Relaxed structures from a DFT study of interstitial O in amorphous Ga2O3

They can include metastable forms and reference structures, such as a clean host or a free molecule. Learned potentials proposed many of the starting structures, and made any amorphous part.

A periodic cell (Ga72O109), relaxed in r2SCAN:
181
Lattice="12.9124 0 0 0 12.9124 0 0 0 12.9124" pbc="T T T"
Ga 4.506 5.042 0.005
Ga 10.236 6.529 0.026
O 4.149 6.887 0.25
O 4.472 3.12 0.303
Ga 7.779 1.906 0.646
Ga 0.302 3.295 0.678
O 0.425 8.809 0.798
O 11.346 3.384 0.92
O 0.947 1.621 0.96
O 7.431 10.203 0.998
Ga 8.213 11.84 0.961
O 9.236 5.15 1.074
O 7.01 0.299 1.183
Ga 7.426 5.04 1.337
Ga 0.915 10.514 1.28
O 2.719 10.92 1.326
O 11.485 6.25 1.384
Ga 0.436 6.426 1.36
Ga 10.887 0.325 1.56
O 0.182 12.201 1.592
O 9.333 1.451 1.697
O 6.92 3.272 1.667
O 1.077 4.633 1.689
Ga 4.147 9.808 1.717
O 9.924 11.631 1.742
Ga 3.663 12.521 1.671
O 4.443 5.033 1.926
Ga 5.057 3.155 2.088
Ga 4.736 7.026 2.13
Ga 10.659 4.599 2.237
O 5.615 8.763 2.231
O 4.775 1.219 2.304
O 3.159 8.252 2.276
O 6.802 6.415 2.35
O 5.029 11.434 2.428
Ga 0.744 0.798 2.719
Ga 6.29 0.032 2.898
O 11.749 0.993 3.015
O 2.547 0.162 3.063
O 0.534 7.083 3.11
Ga 6.867 9.854 3.063
O 0.981 10.085 3.23
O 7.672 11.606 3.256
Ga 1.774 8.437 3.419
Ga 9.459 10.956 3.438
Ga 8.97 1.869 3.48
O 9.543 3.603 3.453
Ga 0.818 4.243 3.496
O 11.983 4.825 3.62
O 8.662 9.29 3.609
O 1.219 2.478 3.711
O 7.213 1.466 3.837
O 4.295 3.188 3.821
Ga 3.791 1.321 4.001
O 9.807 6.273 3.975
O 4.693 6.587 4.01
Ga 11.784 6.714 4.04
Ga 6.528 6.41 4.159
Ga 3.875 4.94 4.285
O 11.153 8.476 4.337
O 2.045 5.18 4.528
Ga 1.525 11.307 4.522
O 10.892 11.272 4.538
O 5.286 0.098 4.638
O 7.192 4.794 4.746
O 0.565 12.875 4.652
Ga 11.573 0.229 4.805
O 9.774 0.851 4.807
Ga 9.051 4.757 4.771
Ga 9.271 7.914 4.751
O 6.034 9.99 4.901
O 3.18 10.613 5.035
O 7.377 7.62 5.217
O 2.181 8.039 5.218
Ga 4.842 11.337 5.285
Ga 11.719 9.829 5.423
Ga 1.18 1.794 5.471
O 2.929 1.125 5.609
Ga 6.62 1.237 5.603
O 12.237 1.865 5.735
O 12.5 6.408 5.82
Ga 1.432 6.47 5.8
O 0.49 10.426 5.848
O 4.716 4.948 5.997
O 7.862 2.664 6.152
Ga 6.266 3.889 6.167
O 9.889 4.517 6.405
Ga 6.469 8.801 6.359
O 5.314 2.268 6.473
O 9.863 7.352 6.466
Ga 2.905 9.271 6.47
O 7.67 0.027 6.593
Ga 9.407 0.606 6.586
O 1.76 2.957 6.853
O 10.96 12.546 6.902
Ga 11.171 5.747 6.985
O 4.602 8.675 7.06
O 5.059 11.806 7.124
Ga 3.5 2.09 7.18
Ga 11.81 2.564 7.325
O 2.176 5.732 7.303
O 11.635 9.404 7.289
O 7.54 10.021 7.342
Ga 8.696 3.59 7.541
O 7.155 4.685 7.598
Ga 3.958 5.365 7.59
O 2.414 10.697 7.629
Ga 6.813 11.692 7.625
O 9.976 2.045 7.733
O 12.28 4.297 7.691
Ga 0.56 10.067 7.694
O 1.475 8.393 7.789
O 7.052 7.558 7.92
Ga 10.392 8.216 7.967
Ga 1.223 4.297 8.093
O 3.151 0.681 8.362
O 3.847 3.674 8.354
Ga 3.703 11.635 8.528
Ga 11.784 12.708 8.528
O 12.521 1.516 8.685
O 10.756 6.445 8.699
O 4.854 6.362 8.814
Ga 6.616 5.804 8.919
Ga 4.737 8.586 8.949
O 12.888 11.306 9.026
O 6.634 8.321 9.121
Ga 7.893 9.819 9.289
O 7.538 11.719 9.3
O 9.101 3.802 9.377
O 9.558 8.947 9.373
Ga 1.688 7.734 9.48
O 4.777 10.363 9.508
Ga 9.832 1.842 9.667
O 1.461 3.432 9.675
O 1.124 6.043 9.698
O 10.465 0.037 9.816
O 8.029 1.436 9.848
Ga 9.687 5.514 9.892
Ga 2.546 0.867 10.109
Ga 4.235 3.684 10.139
O 6.069 4.067 10.151
O 7.944 6.174 10.162
O 3.395 8.089 10.231
O 3.05 12.009 10.323
Ga 0.039 2.476 10.409
O 0.599 8.883 10.531
O 3.899 1.97 10.731
O 11.102 2.575 10.811
Ga 7.341 2.923 10.768
Ga 12.883 10.616 10.758
Ga 7.354 12.798 10.861
O 0.949 0.977 11.056
Ga 1.517 5.06 11.179
O 8.211 9.92 11.173
O 3.411 4.851 11.35
Ga 9.829 8.986 11.293
O 11.061 10.533 11.312
O 10.417 5.24 11.542
Ga 4.27 11.382 11.519
Ga 10.419 12.239 11.522
O 6.102 8.207 11.617
O 6.108 11.62 11.645
O 6.502 1.53 11.845
Ga 7.289 6.818 11.794
O 0.37 3.772 11.86
O 11.187 7.842 11.864
Ga 4.245 8.129 11.874
Ga 0.071 8.059 12.103
O 8.728 12.534 12.142
O 8.607 2.952 12.199
O 0.805 11.312 12.185
Ga 4.712 1.551 12.341
Ga 10.376 3.536 12.255
Ga 6.694 9.897 12.269
O 0.983 6.476 12.482
O 8.799 7.603 12.452
O 4.426 9.838 12.611
Ga 0.437 0.144 12.739
O 11.435 0.364 12.683
O 6.47 5.393 12.653
O 3.886 12.9 12.772

A periodic cell (Ga72O109), relaxed in HSE06:
181
Lattice="12.9124 0 0 0 12.9124 0 0 0 12.9124" pbc="T T T"
Ga 10.234 6.533 0.017
O 4.158 6.898 0.235
O 4.499 3.122 0.283
Ga 7.801 1.917 0.681
Ga 0.284 3.301 0.674
O 0.415 8.845 0.796
O 11.332 3.406 0.909
O 0.915 1.629 0.954
O 7.439 10.202 0.994
Ga 8.219 11.836 0.97
O 9.225 5.167 1.075
O 7.037 0.309 1.187
Ga 7.416 5.058 1.327
Ga 0.923 10.529 1.286
O 11.47 6.254 1.381
Ga 0.418 6.399 1.37
O 2.724 10.933 1.355
Ga 10.895 0.31 1.565
O 0.185 12.207 1.59
O 9.351 1.449 1.716
O 6.925 3.288 1.665
O 1.057 4.621 1.704
Ga 4.147 9.811 1.716
Ga 3.678 12.53 1.673
O 9.926 11.626 1.751
O 4.459 5.037 1.885
Ga 5.058 3.171 2.07
Ga 4.734 7.021 2.12
Ga 10.644 4.612 2.233
O 5.61 8.77 2.243
O 4.812 1.236 2.304
O 3.166 8.253 2.281
O 6.791 6.417 2.354
O 5.038 11.444 2.422
Ga 0.75 0.802 2.711
Ga 6.301 0.037 2.896
O 2.564 0.235 3.02
O 11.754 0.975 3.019
O 0.524 7.085 3.104
Ga 6.862 9.857 3.07
O 0.991 10.076 3.236
O 7.677 11.6 3.244
Ga 1.774 8.426 3.413
Ga 9.46 10.944 3.437
Ga 8.992 1.866 3.499
O 9.54 3.608 3.455
Ga 0.799 4.244 3.509
O 11.971 4.84 3.613
O 8.656 9.292 3.621
O 1.182 2.482 3.724
O 7.239 1.451 3.844
O 4.274 3.204 3.795
Ga 3.809 1.336 3.988
O 9.799 6.278 3.978
O 4.683 6.559 3.996
Ga 11.776 6.723 4.044
Ga 6.515 6.41 4.158
Ga 3.858 4.933 4.313
O 11.144 8.478 4.349
O 2.029 5.181 4.538
Ga 1.509 11.274 4.545
O 5.296 0.103 4.633
O 10.88 11.268 4.552
O 0.583 12.855 4.629
Ga 11.585 0.216 4.795
O 9.794 0.855 4.825
O 7.186 4.808 4.759
Ga 9.04 4.763 4.766
Ga 9.259 7.911 4.754
O 6.03 10.005 4.903
O 3.178 10.621 5.045
O 7.359 7.628 5.21
O 2.17 8.04 5.224
Ga 4.839 11.351 5.285
Ga 11.702 9.825 5.443
Ga 1.192 1.768 5.462
O 2.944 1.125 5.593
Ga 6.632 1.236 5.603
O 12.258 1.806 5.76
O 12.492 6.41 5.82
Ga 1.423 6.474 5.81
O 0.473 10.42 5.861
O 4.705 4.94 6.008
O 7.851 2.672 6.15
Ga 6.264 3.89 6.172
O 9.875 4.521 6.396
Ga 6.465 8.812 6.353
O 5.313 2.266 6.456
O 9.858 7.356 6.464
Ga 2.906 9.272 6.473
O 7.674 0.033 6.604
Ga 9.419 0.577 6.595
O 1.769 2.923 6.846
O 10.954 12.518 6.93
Ga 11.166 5.734 6.976
O 4.603 8.681 7.057
O 5.064 11.817 7.119
Ga 3.51 2.069 7.175
Ga 11.801 2.538 7.322
O 2.159 5.71 7.305
O 11.639 9.39 7.298
O 7.532 10.025 7.341
Ga 8.697 3.584 7.532
O 12.279 4.274 7.644
O 7.15 4.67 7.606
Ga 3.942 5.345 7.603
O 2.413 10.703 7.623
Ga 6.811 11.695 7.629
O 9.973 2.03 7.726
Ga 0.562 10.065 7.702
O 1.492 8.406 7.807
O 7.033 7.571 7.929
Ga 10.398 8.203 7.965
Ga 1.214 4.256 8.052
O 3.155 0.672 8.368
O 3.838 3.655 8.357
Ga 3.705 11.636 8.525
Ga 11.782 12.701 8.544
O 12.506 1.514 8.696
O 10.751 6.43 8.684
O 4.856 6.343 8.803
Ga 6.614 5.807 8.902
Ga 4.744 8.611 8.941
O 12.889 11.3 9.032
O 6.635 8.327 9.1
Ga 7.903 9.82 9.281
O 7.534 11.716 9.301
O 9.127 3.8 9.352
O 9.561 8.938 9.363
Ga 1.704 7.762 9.502
O 4.785 10.378 9.483
Ga 9.838 1.847 9.665
O 1.423 3.473 9.666
O 1.122 6.094 9.733
O 10.471 0.044 9.83
O 8.044 1.432 9.86
Ga 9.678 5.507 9.88
Ga 2.549 0.849 10.116
Ga 4.233 3.675 10.14
O 7.936 6.169 10.148
O 6.065 4.038 10.163
O 3.424 8.098 10.223
O 3.069 12.006 10.329
Ga 0.037 2.487 10.413
O 0.624 8.9 10.564
O 3.878 1.97 10.737
O 11.099 2.579 10.817
Ga 7.319 2.887 10.784
Ga 12.894 10.621 10.769
Ga 7.357 12.788 10.869
O 0.953 0.992 11.052
Ga 1.513 5.072 11.172
O 8.232 9.916 11.157
O 3.406 4.844 11.345
Ga 9.848 8.985 11.279
O 11.071 10.535 11.304
O 10.392 5.241 11.537
Ga 4.274 11.386 11.539
Ga 10.417 12.233 11.525
O 6.113 8.226 11.624
O 6.112 11.596 11.641
O 6.49 1.491 11.825
Ga 7.295 6.83 11.776
O 0.381 3.778 11.862
O 11.197 7.844 11.864
Ga 4.258 8.145 11.872
Ga 0.078 8.063 12.121
O 8.73 12.51 12.144
O 8.595 2.941 12.207
Ga 10.36 3.54 12.248
O 0.811 11.339 12.181
Ga 4.712 1.551 12.332
Ga 6.731 9.899 12.26
O 8.808 7.606 12.428
O 0.975 6.479 12.51
O 6.476 5.416 12.643
O 4.393 9.84 12.615
Ga 0.428 0.155 12.736
O 11.429 0.351 12.689
O 3.902 12.9 12.777
Ga 4.515 5.053 12.896

A periodic cell (Ga72O109, charge -1, net moment 1 μB), relaxed in r2SCAN:
181
Lattice="12.9124 0 0 0 12.9124 0 0 0 12.9124" pbc="T T T"
O 4.178 6.908 0.247
O 4.541 3.124 0.301
Ga 7.783 1.921 0.654
Ga 0.314 3.28 0.692
O 0.461 8.831 0.751
O 11.355 3.332 0.942
O 0.959 1.596 0.952
O 9.279 5.104 1.036
O 7.451 10.238 0.98
Ga 8.225 11.903 1.002
O 6.967 0.342 1.162
Ga 0.96 10.492 1.308
O 2.765 10.96 1.336
Ga 7.471 5.051 1.355
O 11.514 6.211 1.37
Ga 0.462 6.383 1.361
Ga 10.928 0.302 1.54
O 9.994 11.59 1.649
O 0.205 12.176 1.597
O 9.33 1.389 1.703
O 6.959 3.283 1.686
O 1.084 4.602 1.697
Ga 3.7 12.569 1.738
Ga 4.143 9.799 1.774
O 4.545 5.057 1.853
Ga 5.083 3.22 2.109
Ga 4.731 7.009 2.132
Ga 10.692 4.594 2.244
O 5.622 8.764 2.249
O 4.793 1.276 2.342
O 6.894 6.435 2.374
O 3.166 8.249 2.355
O 5.073 11.474 2.449
Ga 0.769 0.79 2.716
Ga 6.321 0.116 2.927
Ga 6.91 9.936 2.908
O 11.764 0.988 2.999
O 2.575 0.207 3.085
O 0.486 7.113 3.074
O 7.782 11.707 3.105
O 1.049 10.055 3.247
Ga 9.516 10.95 3.348
O 9.524 3.621 3.443
Ga 8.991 1.877 3.475
Ga 0.884 4.263 3.538
Ga 1.766 8.357 3.505
O 12.008 4.808 3.628
O 8.675 9.327 3.579
O 1.228 2.455 3.717
O 7.238 1.521 3.889
O 4.358 3.263 3.869
Ga 3.797 1.424 4.015
O 9.826 6.272 3.97
O 4.72 6.581 4.002
Ga 11.823 6.687 4.07
Ga 6.538 6.433 4.165
O 11.162 8.485 4.34
Ga 3.829 4.99 4.447
O 2.072 5.243 4.434
O 10.904 11.326 4.463
Ga 1.531 11.256 4.569
O 0.582 12.847 4.645
O 5.311 0.191 4.67
Ga 9.312 7.924 4.726
O 6.176 10.251 4.724
Ga 11.573 0.25 4.784
O 9.775 0.888 4.824
O 7.166 4.836 4.818
Ga 9.02 4.777 4.764
O 3.218 10.648 5.109
O 7.421 7.662 5.198
Ga 4.859 11.425 5.249
O 2.062 8.114 5.345
Ga 11.646 9.898 5.398
Ga 1.178 1.721 5.452
O 2.966 1.125 5.614
Ga 6.595 1.352 5.662
O 12.226 1.836 5.712
O 12.404 6.434 5.871
O 0.425 10.462 5.862
O 4.683 5.101 6.137
Ga 6.631 9.057 6.071
O 7.757 2.759 6.274
Ga 6.214 4.041 6.331
O 9.872 4.482 6.377
Ga 1.128 7.015 6.515
O 9.786 7.348 6.478
Ga 3.176 9.147 6.457
O 7.649 0.079 6.614
Ga 9.408 0.588 6.593
O 5.271 2.358 6.558
O 4.977 8.797 6.765
O 1.667 2.754 6.929
O 10.956 12.536 6.89
Ga 11.132 5.686 6.993
O 1.956 5.512 7.13
O 5.089 11.76 7.137
Ga 3.465 2.098 7.216
O 11.398 9.621 7.229
Ga 11.786 2.489 7.318
O 7.681 10.016 7.263
Ga 8.69 3.648 7.585
O 7.264 4.934 7.631
Ga 6.881 11.663 7.608
O 9.95 2.026 7.726
O 12.206 4.221 7.71
Ga 3.739 5.601 7.657
Ga 0.445 10.005 7.662
O 2.399 10.353 7.732
O 3.12 7.654 7.838
O 0.614 8.169 7.93
Ga 10.439 8.216 7.923
Ga 1.163 4.162 8.045
O 3.096 0.569 8.332
O 3.715 3.759 8.338
Ga 3.643 11.558 8.444
Ga 11.772 12.645 8.527
O 12.478 1.462 8.704
O 10.765 6.412 8.68
Ga 4.8 8.228 8.686
O 6.718 8.071 8.839
Ga 6.769 6.114 8.929
O 4.947 6.246 8.914
O 0.011 11.28 9.014
Ga 7.834 9.569 9.24
O 4.828 10.129 9.155
O 7.452 11.559 9.316
O 9.132 3.765 9.401
Ga 1.874 7.8 9.363
O 9.577 8.845 9.366
Ga 9.86 1.794 9.661
O 1.39 3.451 9.684
O 1.345 6.112 9.735
O 8.061 1.351 9.822
O 10.454 12.886 9.812
Ga 9.765 5.469 9.909
Ga 2.595 0.762 10.114
Ga 4.273 3.699 10.073
O 6.093 3.956 10.162
O 8.063 6.165 10.24
O 3.545 8.299 10.27
O 3.254 11.909 10.314
Ga 0.046 2.438 10.429
O 0.782 8.917 10.553
O 3.891 1.953 10.677
Ga 7.351 2.833 10.74
O 11.109 2.517 10.84
Ga 0.046 10.588 10.763
Ga 7.35 12.723 10.831
O 0.997 0.93 11.035
O 8.243 9.849 11.121
Ga 1.56 5.037 11.161
O 3.46 4.81 11.35
Ga 9.898 8.951 11.259
O 11.12 10.5 11.3
O 10.502 5.189 11.547
Ga 10.424 12.184 11.525
O 6.184 8.201 11.646
O 6.068 11.552 11.604
O 6.501 1.438 11.787
O 11.281 7.801 11.798
Ga 4.224 11.453 11.799
O 0.405 3.743 11.875
Ga 7.381 6.831 11.853
Ga 4.327 8.153 11.884
Ga 0.181 8.032 12.053
O 8.72 12.471 12.127
O 8.615 2.893 12.184
Ga 6.759 9.893 12.239
O 0.896 11.331 12.164
Ga 4.732 1.601 12.287
Ga 10.38 3.497 12.281
O 1.021 6.44 12.503
O 8.897 7.619 12.5
Ga 0.463 0.124 12.737
O 11.46 0.33 12.66
O 6.535 5.407 12.66
O 4.468 9.837 12.698
O 3.859 0.073 12.829
Ga 4.573 5.057 12.873
Ga 10.324 6.51 12.907

A periodic cell (Ga72O109, charge -1, net moment 1 μB), relaxed in HSE06:
181
Lattice="12.9124 0 0 0 12.9124 0 0 0 12.9124" pbc="T T T"
O 4.688 3.105 0.249
O 4.199 6.899 0.235
Ga 0.272 3.284 0.691
O 0.423 8.875 0.747
Ga 7.913 2 0.841
O 0.905 1.599 0.946
O 11.319 3.366 0.928
O 9.26 5.123 1.045
O 7.467 10.259 0.984
Ga 8.24 11.928 0.999
O 7.026 0.421 1.128
Ga 0.934 10.507 1.338
Ga 7.458 5.109 1.355
O 11.494 6.217 1.366
Ga 0.437 6.357 1.377
O 2.728 10.988 1.485
Ga 11.015 0.209 1.572
O 0.152 12.185 1.609
O 1.044 4.584 1.716
O 9.998 11.563 1.656
Ga 3.723 12.577 1.746
O 9.411 1.366 1.784
O 7 3.347 1.76
O 4.547 5.035 1.813
Ga 4.089 9.781 1.759
Ga 5.111 3.228 2.089
Ga 4.73 7.003 2.112
Ga 10.675 4.616 2.248
O 5.585 8.794 2.244
O 4.85 1.3 2.329
O 6.848 6.474 2.373
O 3.142 8.223 2.35
O 5.115 11.505 2.419
Ga 0.777 0.813 2.723
Ga 6.345 0.144 2.902
Ga 6.87 9.978 2.887
O 2.602 0.338 3.021
O 11.775 0.972 3.034
O 0.467 7.106 3.075
O 7.789 11.728 3.075
O 1.005 10.022 3.272
Ga 9.505 10.935 3.347
Ga 9.067 1.863 3.548
O 9.536 3.622 3.461
Ga 1.754 8.337 3.506
Ga 0.854 4.269 3.558
O 11.987 4.834 3.638
O 8.639 9.341 3.591
O 1.178 2.469 3.74
O 4.356 3.277 3.844
O 7.296 1.503 3.895
Ga 3.83 1.45 4.001
O 9.806 6.284 3.958
O 4.697 6.558 3.978
Ga 11.808 6.705 4.086
Ga 6.51 6.444 4.166
O 11.136 8.491 4.345
Ga 3.813 4.981 4.446
O 2.058 5.226 4.451
O 10.887 11.316 4.475
Ga 1.509 11.203 4.592
O 0.625 12.819 4.619
O 5.329 0.215 4.652
Ga 9.283 7.928 4.718
O 6.162 10.284 4.71
Ga 11.607 0.215 4.799
Ga 9.009 4.792 4.758
O 7.162 4.862 4.818
O 9.82 0.873 4.883
O 3.218 10.658 5.094
O 7.389 7.674 5.192
Ga 4.848 11.459 5.231
Ga 1.207 1.702 5.45
O 2.052 8.123 5.352
Ga 11.627 9.889 5.413
O 2.993 1.133 5.598
Ga 6.623 1.355 5.656
O 12.271 1.756 5.756
O 12.403 6.467 5.888
O 0.398 10.463 5.882
Ga 6.616 9.086 6.045
O 4.675 5.087 6.13
O 7.756 2.779 6.262
Ga 6.22 4.045 6.324
O 9.868 4.492 6.361
O 5.287 2.359 6.545
Ga 1.135 7.032 6.547
O 9.757 7.355 6.462
Ga 3.177 9.152 6.457
O 7.659 0.087 6.632
Ga 9.432 0.535 6.632
O 4.975 8.812 6.758
O 1.7 2.748 6.915
O 10.971 12.489 6.932
Ga 11.145 5.664 6.982
O 5.085 11.788 7.112
Ga 3.49 2.096 7.207
O 1.956 5.527 7.17
O 11.405 9.595 7.235
O 7.666 10.029 7.244
Ga 11.777 2.465 7.314
Ga 8.701 3.648 7.57
O 12.218 4.198 7.646
O 7.263 4.926 7.632
Ga 6.866 11.669 7.6
O 9.957 2.004 7.713
Ga 3.749 5.58 7.659
Ga 0.441 10.008 7.677
O 2.397 10.38 7.703
O 3.122 7.668 7.832
Ga 10.439 8.194 7.9
Ga 1.161 4.136 8.011
O 0.637 8.188 7.955
O 3.095 0.576 8.329
O 3.723 3.748 8.346
Ga 3.632 11.588 8.409
Ga 11.791 12.646 8.557
O 12.47 1.476 8.72
O 10.773 6.405 8.655
Ga 4.791 8.227 8.68
O 6.712 8.1 8.847
O 4.974 6.25 8.873
Ga 6.795 6.168 8.87
O 0.029 11.279 9.033
O 4.846 10.165 9.066
Ga 7.854 9.58 9.213
O 9.22 3.78 9.342
O 9.583 8.83 9.339
O 7.455 11.549 9.3
Ga 1.901 7.816 9.386
Ga 9.877 1.813 9.657
O 1.342 3.502 9.676
O 8.11 1.345 9.83
O 1.333 6.164 9.789
O 10.476 12.898 9.826
Ga 9.765 5.472 9.887
Ga 2.568 0.736 10.108
Ga 4.253 3.673 10.09
O 6.066 3.88 10.221
O 8.057 6.171 10.205
O 3.585 8.284 10.256
O 3.275 11.905 10.295
Ga 0.04 2.459 10.439
O 0.819 8.935 10.59
O 3.76 1.978 10.724
Ga 7.266 2.699 10.783
Ga 0.075 10.595 10.788
Ga 7.322 12.665 10.823
O 11.101 2.52 10.867
O 0.967 0.928 11.017
O 8.293 9.838 11.09
Ga 1.559 5.051 11.168
Ga 9.94 8.946 11.222
O 11.144 10.5 11.287
O 3.454 4.802 11.358
O 10.448 5.184 11.547
Ga 10.416 12.173 11.517
O 6.353 1.245 11.564
O 6.054 11.426 11.591
O 6.188 8.225 11.689
Ga 7.389 6.839 11.817
O 11.295 7.787 11.784
Ga 4.218 11.419 11.793
O 0.421 3.747 11.883
Ga 4.323 8.161 11.889
Ga 0.192 8.034 12.069
O 8.708 12.412 12.108
O 8.557 2.838 12.223
Ga 6.861 9.867 12.236
O 0.92 11.358 12.182
Ga 4.697 1.559 12.26
Ga 10.328 3.496 12.276
O 1.017 6.447 12.541
O 8.903 7.622 12.47
Ga 0.445 0.138 12.724
O 11.445 0.301 12.668
O 6.551 5.435 12.652
O 4.269 9.818 12.71
O 3.853 0.031 12.832
Ga 4.602 5.051 12.844
Ga 10.319 6.514 12.896

A periodic cell (Ga72O109, charge -2), relaxed in r2SCAN:
181
Lattice="12.9124 0 0 0 12.9124 0 0 0 12.9124" pbc="T T T"
O 4.175 6.911 0.226
O 4.711 3.121 0.251
Ga 0.291 3.29 0.71
O 0.427 8.844 0.724
Ga 7.904 1.997 0.86
O 0.925 1.599 0.961
O 11.332 3.349 0.952
O 7.485 10.254 0.991
Ga 8.25 11.938 1.014
O 7.006 0.42 1.129
O 9.265 5.107 1.06
Ga 0.921 10.503 1.295
Ga 7.458 5.103 1.37
O 11.499 6.217 1.386
Ga 0.447 6.383 1.367
O 2.711 10.998 1.437
Ga 11.024 0.196 1.581
O 0.134 12.187 1.612
O 1.064 4.603 1.726
Ga 4.102 9.816 1.741
O 10.02 11.539 1.656
Ga 3.706 12.604 1.702
O 9.399 1.339 1.804
O 6.996 3.345 1.791
O 4.531 5.053 1.821
Ga 5.094 3.238 2.098
Ga 4.715 7.017 2.109
O 5.586 8.79 2.223
O 4.811 1.319 2.313
Ga 10.669 4.593 2.267
O 3.137 8.248 2.329
O 6.855 6.474 2.386
O 5.099 11.509 2.368
Ga 0.759 0.803 2.733
Ga 6.33 0.157 2.899
Ga 6.881 9.975 2.863
O 2.582 0.287 3.034
O 11.752 0.97 3.06
O 0.477 7.101 3.083
O 7.805 11.743 3.062
O 0.971 10.031 3.247
Ga 9.513 10.937 3.357
O 9.54 3.589 3.484
Ga 1.751 8.36 3.486
Ga 9.053 1.827 3.58
Ga 0.861 4.271 3.564
O 8.645 9.335 3.589
O 1.184 2.466 3.726
O 11.986 4.817 3.65
O 7.277 1.5 3.923
O 4.332 3.293 3.857
Ga 3.814 1.445 4.001
O 9.794 6.262 3.955
O 4.676 6.574 3.984
Ga 11.797 6.692 4.067
Ga 6.491 6.425 4.178
O 11.14 8.478 4.332
Ga 3.802 4.994 4.492
O 2.035 5.233 4.503
O 10.906 11.285 4.486
O 5.304 0.215 4.59
Ga 1.51 11.226 4.552
O 0.595 12.821 4.638
Ga 9.278 7.916 4.711
O 6.181 10.307 4.657
Ga 11.569 0.202 4.841
O 7.144 4.836 4.822
Ga 8.993 4.768 4.769
O 9.767 0.808 4.921
O 3.209 10.64 5.025
O 7.386 7.664 5.181
Ga 4.839 11.458 5.199
O 2.075 8.095 5.327
Ga 1.179 1.696 5.444
Ga 11.66 9.86 5.42
O 2.967 1.123 5.591
Ga 6.604 1.283 5.705
O 12.231 1.779 5.731
O 12.381 6.462 5.877
O 0.439 10.447 5.878
Ga 6.636 9.11 5.995
O 4.696 5.138 6.16
O 7.742 2.745 6.287
Ga 6.201 4.018 6.34
O 9.849 4.478 6.378
Ga 3.183 9.158 6.398
O 5.262 2.345 6.52
Ga 1.124 6.994 6.482
O 9.745 7.349 6.457
Ga 9.356 0.454 6.687
O 4.976 8.962 6.681
O 7.584 12.909 6.708
O 1.654 2.737 6.898
O 10.967 12.468 6.928
Ga 11.134 5.652 6.992
O 5.015 11.99 6.99
Ga 3.467 2.078 7.212
O 1.972 5.558 7.19
O 11.462 9.54 7.249
Ga 11.757 2.474 7.306
O 7.613 9.991 7.287
Ga 8.671 3.633 7.594
O 12.224 4.206 7.641
O 9.943 1.973 7.712
O 7.227 4.919 7.658
Ga 3.771 5.657 7.699
Ga 0.51 9.992 7.68
O 2.473 10.332 7.729
Ga 6.649 11.559 7.756
O 3.338 7.634 7.867
O 0.776 8.173 7.913
Ga 10.417 8.187 7.905
Ga 1.191 4.133 7.997
O 3.069 0.57 8.319
O 3.649 3.703 8.291
Ga 3.723 11.582 8.43
Ga 11.815 12.64 8.543
O 12.47 1.482 8.71
O 10.779 6.411 8.664
Ga 4.819 8.63 8.692
O 6.583 8.008 8.885
Ga 6.651 6.042 8.999
O 5.139 10.444 9.007
O 0.061 11.274 9.016
O 4.851 5.846 9.184
Ga 7.799 9.546 9.228
O 9.243 3.78 9.349
O 9.539 8.802 9.339
O 7.624 11.578 9.303
Ga 1.996 7.804 9.369
Ga 9.912 1.798 9.65
O 1.313 3.533 9.682
O 8.151 1.34 9.843
O 1.358 6.188 9.804
O 10.52 12.886 9.834
Ga 9.748 5.483 9.893
Ga 4.34 3.862 9.99
Ga 2.611 0.792 10.102
O 6.171 3.893 10.221
O 8.048 6.188 10.218
O 3.603 8.388 10.245
O 3.236 11.93 10.303
Ga 0.041 2.458 10.442
O 0.821 8.928 10.549
O 3.813 2.068 10.649
Ga 7.316 2.683 10.806
Ga 0.081 10.587 10.772
Ga 7.364 12.66 10.817
O 11.112 2.512 10.879
O 0.99 0.942 11.023
O 8.263 9.803 11.105
Ga 1.567 5.028 11.155
Ga 9.922 8.934 11.223
O 11.142 10.48 11.277
O 3.439 4.781 11.387
Ga 10.435 12.165 11.525
O 6.382 1.248 11.577
O 10.451 5.177 11.553
O 6.089 11.467 11.617
O 6.189 8.216 11.712
Ga 4.246 11.441 11.741
Ga 7.396 6.842 11.841
O 11.294 7.769 11.76
O 0.411 3.744 11.898
Ga 4.324 8.171 11.875
Ga 0.2 8.014 12.022
O 8.733 12.415 12.129
Ga 4.696 1.609 12.196
O 0.89 11.346 12.195
O 8.581 2.834 12.256
Ga 10.348 3.486 12.29
Ga 6.825 9.876 12.255
O 1.014 6.432 12.527
O 8.912 7.618 12.508
Ga 0.456 0.153 12.716
O 11.453 0.318 12.671
O 6.549 5.434 12.668
O 4.332 9.844 12.697
O 3.85 0.069 12.789
Ga 4.587 5.055 12.848
Ga 10.33 6.504 12.905
